Relaxed structures from a DFT study of the aqueous equilibrium [Co(H2O)6]²⁺ + C6H4NO2⁻ ⇌ [Co(C6H4NO2)(H2O)4]⁺ + 2 H2O; ligand, in any protonation state: picolinate

They can include metastable forms and fragments. Learned potentials proposed many of the starting structures.

A dissolved species (6 C, 1 Co, 12 H, 1 N and 6 O atoms, charge +1, quartet), relaxed in B3LYP-D4 in a continuum of water:
26
pbc="F F F"
Co 0.939 -0.758 -0.413
N -0.614 0.452 0.319
C -1.518 0.129 1.251
C -2.519 1.019 1.646
C -2.571 2.279 1.047
C -1.624 2.61 0.075
C -0.656 1.666 -0.264
C 0.414 1.929 -1.31
O 1.236 0.97 -1.51
O 0.438 3.024 -1.897
H -1.437 -0.868 1.689
H -3.239 0.722 2.409
H -3.342 2.998 1.334
H -1.628 3.581 -0.419
O -0.421 -1.613 -1.847
O 0.638 -2.447 0.856
O 2.348 -0.064 1.054
O 2.497 -1.81 -1.432
H -1.311 -1.227 -1.869
H -0.556 -2.572 -1.778
H -0.175 -2.953 0.696
H 1.355 -3.102 0.857
H 2.635 0.854 0.918
H 3.166 -0.581 1.135
H 2.547 -2.765 -1.265
H 3.397 -1.475 -1.283

A dissolved species (6 C, 1 Co, 10 H, 1 N and 5 O atoms, charge +1, quartet), relaxed in B3LYP-D4 in a continuum of water:
23
pbc="F F F"
Co -0.419 1.4 -0.479
N 0.191 -0.512 0.207
C -0.285 -1.209 1.244
C 0.22 -2.467 1.581
C 1.249 -3.006 0.808
C 1.742 -2.274 -0.276
C 1.183 -1.026 -0.544
C 1.64 -0.15 -1.691
O 1.024 0.977 -1.794
O 2.543 -0.528 -2.447
H -1.09 -0.745 1.82
H -0.193 -3.006 2.435
H 1.665 -3.988 1.045
H 2.545 -2.656 -0.906
O -0.089 2.17 1.412
O -0.792 3.3 -1.26
O -2.335 0.668 -0.752
H -1.594 3.756 -0.957
H -2.665 -0.061 -0.202
H -0.249 1.63 2.203
H -3.063 1.306 -0.83
H -0.421 3.061 1.614
H -0.808 3.361 -2.23

A dissolved species (6 C, 1 Co, 12 H, 1 N and 6 O atoms, charge +1, quartet), relaxed in B3LYP-D4 in a continuum of water:
26
pbc="F F F"
Co 1.216 -0.501 -0.145
N -0.695 0.352 0.027
C -1.003 1.654 0.019
C -2.32 2.101 0.14
C -3.339 1.156 0.275
C -3.011 -0.202 0.284
C -1.671 -0.567 0.157
C -1.214 -2.015 0.158
O 0.045 -2.194 0.027
O -2.056 -2.922 0.279
H -0.173 2.355 -0.088
H -2.534 3.171 0.129
H -4.38 1.473 0.372
H -3.774 -0.973 0.388
O 2.32 1.301 -0.437
O 1.504 -0.351 1.981
O 3.096 -1.53 -0.258
O 1.133 -0.731 -2.283
H 3.551 -1.641 0.593
H 2.24 1.965 0.268
H 0.712 -0.13 2.497
H 1.609 -0.055 -2.791
H 0.235 -0.747 -2.654
H 3.273 1.177 -0.572
H 2.186 0.276 2.27
H 3.048 -2.422 -0.639

A dissolved species (6 C, 1 Co, 10 H, 1 N and 5 O atoms, charge +1, quartet), relaxed in B3LYP-D4 in a continuum of water:
23
pbc="F F F"
Co 0.195 -1.421 0.551
N -0.055 0.558 -0.169
C -1.01 1.439 0.149
C -1.046 2.719 -0.41
C -0.057 3.081 -1.326
C 0.937 2.155 -1.655
C 0.902 0.899 -1.051
C 1.927 -0.178 -1.336
O 1.751 -1.28 -0.692
O 2.848 0.03 -2.135
H -1.763 1.11 0.869
H -1.839 3.412 -0.126
H -0.058 4.073 -1.781
H 1.729 2.394 -2.364
O -1.678 -1.91 -0.175
O 0.177 -0.707 2.491
O 0.702 -3.346 1.183
H 0.098 -1.348 3.216
H 0.018 -3.877 1.623
H -2.368 -1.233 -0.263
H -2.116 -2.707 0.168
H -0.372 0.056 2.734
H 1.08 -3.921 0.497

A dissolved species with 12 outer waters (6 C, 1 Co, 36 H, 1 N and 18 O atoms, charge +1, quartet), relaxed in B3LYP-D4 in a continuum of water:
62
pbc="F F F"
Co -0.38 -0.436 0.98
N -2.015 0.687 1.717
C -2.907 0.278 2.625
C -3.98 1.081 3.02
C -4.121 2.344 2.445
C -3.185 2.766 1.498
C -2.142 1.906 1.161
C -1.079 2.275 0.149
O -0.186 1.389 -0.056
O -1.13 3.387 -0.413
H -2.759 -0.718 3.046
H -4.688 0.712 3.763
H -4.95 2.996 2.731
H -3.255 3.745 1.023
O -1.806 -1.362 -0.419
O -0.599 -2.149 2.182
O 1.015 0.252 2.417
O 1.081 -1.26 -0.331
H -2.043 -0.736 -1.152
H -1.348 -2.117 -0.859
H -1.423 -2.65 1.986
H 0.164 -2.781 2.139
H 1.372 1.167 2.303
H 1.802 -0.332 2.529
H 0.896 -2.175 -0.634
H 2.052 -1.135 -0.213
O 1.999 2.209 -3.271
H 2.516 2.427 -4.061
H 1.307 2.918 -3.179
O 2.424 1.92 -0.554
H 1.461 1.717 -0.443
H 2.507 2.123 -1.511
O 0.223 -2.554 -4.032
H 1.037 -2.883 -4.441
H 0.429 -1.63 -3.744
O -2.118 0.374 -2.477
H -2.612 0.029 -3.236
H -1.164 0.272 -2.72
O 2.049 2.774 2.059
H 2.842 2.93 2.595
H 2.374 2.681 1.138
O 0.55 -0.106 -2.877
H 0.789 -0.393 -1.969
H 1.112 0.68 -3.076
O 3.194 -1.427 2.453
H 3.916 -1.353 3.095
H 3.541 -1.076 1.597
O 3.638 -0.419 -0.014
H 4.316 -0.624 -0.675
H 3.287 0.489 -0.234
O 0.032 3.985 -2.797
H -0.339 3.75 -1.906
H 0.336 4.901 -2.71
O 1.639 -3.671 2.129
H 2.285 -2.931 2.231
H 1.818 -4.043 1.252
O -0.203 -3.361 -1.467
H -0.339 -4.312 -1.344
H -0.05 -3.216 -2.436
O -3.103 -3.017 1.38
H -3.198 -3.889 0.967
H -2.881 -2.409 0.639
